Relaxed structures: P4/mmm PdHg(101) on Imma BaAg2(011)

4 cells of PdHg(101) on 2 of BaAg2(011), with [10-1] along [100]; the film is strained by +2.0% and −4.6% in the plane and +1.9% along its normal. The learned potential PET-MAD placed the film on the substrate, for up to three pairs of terminations. DFT then relaxed up to 6 Å on each side of the interface, with the rest of the substrate held and the rest of the film rigid, and the same atoms of each slab alone.

The interface (16 Ag, 8 Ba, 20 Hg and 20 Pd atoms), relaxed in r2SCAN+rVV10:
64
Lattice="4.9495 0 0 0 11.5626 0 0 0 35.84" pbc="T T F"
Ba 0.002 2.184 7.115
Ba 2.477 7.965 7.115
Ag 0.004 5.672 7.551
Ag 2.479 11.453 7.551
Ag 2.479 4.563 8.167
Ag 0.004 10.345 8.167
Ag 2.478 2.035 9.474
Ag 0.004 7.817 9.474
Ag 0.003 0.983 10.454
Ag 2.478 6.764 10.454
Ba 4.947 4.423 10.573
Ba 2.472 10.204 10.573
Ag 2.489 5.197 12.8
Ag 4.922 10.982 12.797
Ba 2.464 1.827 13.222
Ba 4.948 7.591 13.22
Ag 0.027 4.19 13.971
Ag 2.432 9.99 13.953
Ba 2.547 5.013 16.159
Ba 4.85 10.792 16.155
Ag 2.335 8.438 16.3
Ag 0.102 2.679 16.379
Ag 2.601 1.526 16.685
Ag 4.787 7.317 16.694
Pd 3.748 8.712 18.924
Pd 3.583 0.044 18.994
Hg 1.07 1.423 18.995
Pd 3.554 2.929 18.957
Hg 1.105 4.314 18.997
Pd 3.719 5.806 18.994
Hg 1.353 7.217 18.997
Hg 1.291 10.082 19.018
Pd 1.612 0.017 21.439
Hg 4.099 1.465 21.389
Pd 1.629 2.895 21.42
Hg 4.108 4.347 21.389
Pd 1.64 5.793 21.419
Hg 4.134 7.255 21.379
Hg 4.109 10.132 21.361
Pd 1.63 8.671 21.453
Pd 4.68 0.013 23.79
Hg 2.205 1.458 23.79
Pd 4.68 2.904 23.79
Hg 2.205 4.349 23.79
Pd 4.68 5.794 23.79
Hg 2.205 7.24 23.79
Pd 4.68 8.685 23.79
Hg 2.205 10.13 23.79
Pd 2.747 0.014 26.183
Hg 0.245 1.458 26.16
Pd 2.747 2.905 26.183
Hg 0.245 4.349 26.16
Pd 2.747 5.795 26.183
Hg 0.245 7.239 26.16
Pd 2.747 8.686 26.183
Hg 0.245 10.13 26.16
Pd 0.782 0.011 28.464
Pd 0.782 2.902 28.464
Pd 0.782 5.793 28.464
Pd 0.782 8.683 28.464
Hg 3.23 1.455 28.73
Hg 3.23 4.346 28.73
Hg 3.23 7.237 28.73
Hg 3.23 10.127 28.73

The strained slab of P4/mmm PdHg(101) alone (20 Hg and 20 Pd atoms), relaxed in r2SCAN+rVV10:
40
Lattice="4.9495 0 0 0 11.5626 0 0 0 23.04" pbc="T T F"
Hg 1.047 1.469 6.607
Hg 1.047 4.36 6.608
Hg 1.046 7.25 6.608
Hg 1.046 10.141 6.607
Pd 3.497 0.023 6.88
Pd 3.497 2.914 6.88
Pd 3.497 5.805 6.88
Pd 3.496 8.695 6.88
Pd 1.601 0.024 9.137
Pd 1.601 2.914 9.137
Pd 1.601 5.805 9.137
Pd 1.601 8.696 9.137
Hg 4.102 1.469 9.154
Hg 4.102 4.359 9.154
Hg 4.102 7.25 9.155
Hg 4.102 10.141 9.155
Pd 4.604 0.023 11.52
Hg 2.129 1.469 11.52
Pd 4.604 2.914 11.52
Hg 2.129 4.359 11.52
Pd 4.604 5.805 11.52
Hg 2.129 7.25 11.52
Pd 4.604 8.695 11.52
Hg 2.129 10.141 11.52
Pd 2.671 0.025 13.912
Hg 0.169 1.468 13.89
Pd 2.671 2.915 13.912
Hg 0.169 4.359 13.89
Pd 2.671 5.806 13.912
Hg 0.169 7.25 13.89
Pd 2.671 8.696 13.912
Hg 0.169 10.14 13.89
Pd 0.706 0.021 16.194
Pd 0.706 2.912 16.194
Pd 0.706 5.803 16.194
Pd 0.706 8.694 16.194
Hg 3.155 1.466 16.46
Hg 3.155 4.356 16.46
Hg 3.155 7.247 16.46
Hg 3.155 10.137 16.46
